Relaxed structures: P-3m1 Pr2O2S(01-11) on Fd-3m Si(100)

2 cells of Pr2O2S(01-11) on 4 of Si(100), with [2-1-10] along [011]; the film is strained by −0.1% and −3.9% in the plane and +1.9% along its normal. The learned potential PET-MAD placed the film on the substrate, for up to three pairs of terminations. DFT then relaxed up to 6 Å on each side of the interface, with the rest of the substrate held and the rest of the film rigid, and the same atoms of each slab alone.

The interface (8 H, 24 O, 24 Pr, 12 S and 68 Si atoms), relaxed in r2SCAN+rVV10:
136
Lattice="3.8403 0 0 0 15.3612 0 0 0 56" pbc="T T F"
H 1.923 1.659 6.781
H 1.923 5.5 6.781
H 1.923 9.34 6.781
H 1.923 13.18 6.781
H 1.915 3.691 7.931
H 1.915 7.531 7.931
H 1.915 11.371 7.931
H 1.915 15.211 7.931
Si 1.92 2.223 8.155
Si 1.92 6.063 8.155
Si 1.92 9.904 8.155
Si 1.92 13.744 8.155
Si 3.839 1.895 9.446
Si 3.839 5.736 9.446
Si 3.839 9.576 9.446
Si 3.839 13.416 9.446
Si 0 3.818 10.802
Si 0 7.658 10.802
Si 0 11.498 10.802
Si 0 15.339 10.802
Si 1.92 0.002 12.158
Si 1.92 3.842 12.158
Si 1.92 7.683 12.158
Si 1.92 11.523 12.158
Si 1.92 1.92 13.513
Si 1.92 5.76 13.513
Si 1.92 9.601 13.513
Si 1.92 13.441 13.513
Si 0 1.92 14.871
Si 0 5.76 14.871
Si 0 9.601 14.871
Si 0 13.441 14.871
Si 0 0 16.229
Si 0 3.84 16.229
Si 0 7.681 16.229
Si 0 11.521 16.229
Si 1.92 0 17.586
Si 1.92 3.84 17.586
Si 1.92 7.681 17.586
Si 1.92 11.521 17.586
Si 1.92 1.92 18.944
Si 1.92 5.76 18.944
Si 1.92 9.601 18.944
Si 1.92 13.441 18.944
Si 0 1.92 20.302
Si 0 5.76 20.302
Si 0 9.601 20.302
Si 0 13.441 20.302
Si 0 0 21.659
Si 0 3.84 21.659
Si 0 7.681 21.659
Si 0 11.521 21.659
Si 1.92 0 23.017
Si 1.92 3.84 23.017
Si 1.92 7.681 23.017
Si 1.92 11.521 23.017
Si 1.92 1.92 24.375
Si 1.92 5.76 24.375
Si 1.92 9.601 24.375
Si 1.92 13.441 24.375
Si 3.84 1.958 25.735
Si 0.013 5.714 25.747
Si 0 9.639 25.735
Si 3.827 13.392 25.747
Si 0.065 7.678 27.005
Si 3.776 15.358 27.004
Si 0.107 3.83 27.208
Si 3.733 11.51 27.209
Si 1.847 0.061 28.358
Si 1.994 7.742 28.358
Si 2.053 3.777 28.663
Si 1.788 11.458 28.663
Si 2.593 5.889 29.647
Si 1.247 13.569 29.648
Si 2.039 1.777 29.906
Si 1.802 9.458 29.906
O 2.765 6.249 31.303
O 1.077 13.93 31.304
Pr 0.878 5.23 32.406
Pr 2.963 12.911 32.406
Pr 0.955 0.926 32.582
Pr 2.887 8.607 32.582
S 2.839 3.157 32.729
S 1.002 10.838 32.729
O 0.965 7.409 33.353
O 2.877 15.09 33.353
O 0.941 4.92 34.734
O 2.9 12.601 34.734
S 0.955 1.551 35.634
Pr 2.864 3.794 35.55
S 2.886 9.231 35.634
Pr 0.978 11.475 35.55
Pr 0.957 7.032 35.805
Pr 2.885 14.713 35.805
O 2.874 5.938 36.647
O 0.968 13.618 36.647
O 2.879 3.313 37.88
O 0.959 10.994 37.88
Pr 0.96 2.187 38.683
Pr 2.88 9.868 38.683
S 0.961 7.657 38.834
S 2.881 15.338 38.834
Pr 2.883 5.444 38.989
Pr 0.963 13.124 38.989
O 0.963 4.318 39.795
O 2.883 11.999 39.795
O 0.959 1.756 41.028
O 2.879 9.437 41.028
Pr 2.88 0.63 41.831
Pr 0.96 8.311 41.831
S 2.881 6.1 41.982
S 0.961 13.781 41.982
Pr 0.963 3.887 42.138
Pr 2.883 11.567 42.138
O 2.883 2.761 42.943
O 0.963 10.442 42.943
O 2.879 0.199 44.176
O 0.959 7.88 44.176
Pr 2.878 6.756 44.971
Pr 0.958 14.436 44.971
S 0.959 4.527 45.152
S 2.879 12.208 45.152
Pr 2.88 2.304 45.337
Pr 0.96 9.985 45.337
O 0.962 1.185 46.144
O 2.882 8.865 46.144
O 2.879 6.263 47.278
O 0.959 13.944 47.278
Pr 0.957 5.191 48.095
Pr 2.877 12.872 48.095
Pr 0.959 0.688 48.512
S 2.878 2.997 48.475
Pr 2.88 8.369 48.512
S 0.958 10.677 48.475
O 0.96 7.238 49.142
O 2.88 14.918 49.142

The strained slab of P-3m1 Pr2O2S(01-11) alone (24 O, 24 Pr and 12 S atoms), relaxed in r2SCAN+rVV10:
60
Lattice="3.8403 0 0 0 15.3612 0 0 0 30.72" pbc="T T F"
O 2.882 6.489 6.662
O 0.962 14.17 6.662
Pr 0.962 5.378 7.332
Pr 2.882 13.058 7.332
S 2.882 3.05 7.381
S 0.962 10.731 7.381
Pr 0.962 0.856 7.739
Pr 2.882 8.536 7.739
O 0.962 7.463 8.541
O 2.882 15.144 8.542
O 0.962 4.843 9.658
O 2.882 12.523 9.658
Pr 2.882 3.728 10.453
Pr 0.962 11.409 10.453
S 0.962 1.5 10.647
S 2.882 9.181 10.647
Pr 0.962 6.95 10.829
Pr 2.882 14.631 10.829
O 2.882 5.838 11.604
O 0.962 13.518 11.604
O 2.88 3.264 12.833
O 0.96 10.944 12.833
Pr 0.961 2.138 13.636
Pr 2.881 9.818 13.636
S 0.962 7.608 13.788
S 2.882 15.288 13.788
Pr 2.885 5.394 13.943
Pr 0.965 13.075 13.943
O 0.964 4.269 14.748
O 2.884 11.949 14.748
O 0.96 1.707 15.981
O 2.88 9.387 15.981
Pr 2.881 0.581 16.785
Pr 0.961 8.261 16.785
S 2.882 6.051 16.936
S 0.962 13.731 16.936
Pr 0.965 3.837 17.091
Pr 2.885 11.518 17.091
O 2.884 2.712 17.897
O 0.964 10.392 17.897
O 2.88 0.15 19.13
O 0.96 7.83 19.13
Pr 2.88 6.706 19.924
Pr 0.96 14.387 19.924
S 0.96 4.478 20.105
S 2.88 12.159 20.105
Pr 2.882 2.255 20.29
Pr 0.962 9.936 20.29
O 0.963 1.135 21.098
O 2.883 8.816 21.098
O 2.88 6.214 22.231
O 0.96 13.895 22.231
Pr 0.958 5.142 23.048
Pr 2.878 12.822 23.048
S 2.88 2.947 23.428
S 0.96 10.628 23.428
Pr 0.961 0.639 23.465
Pr 2.881 8.319 23.465
O 0.962 7.188 24.096
O 2.882 14.869 24.096
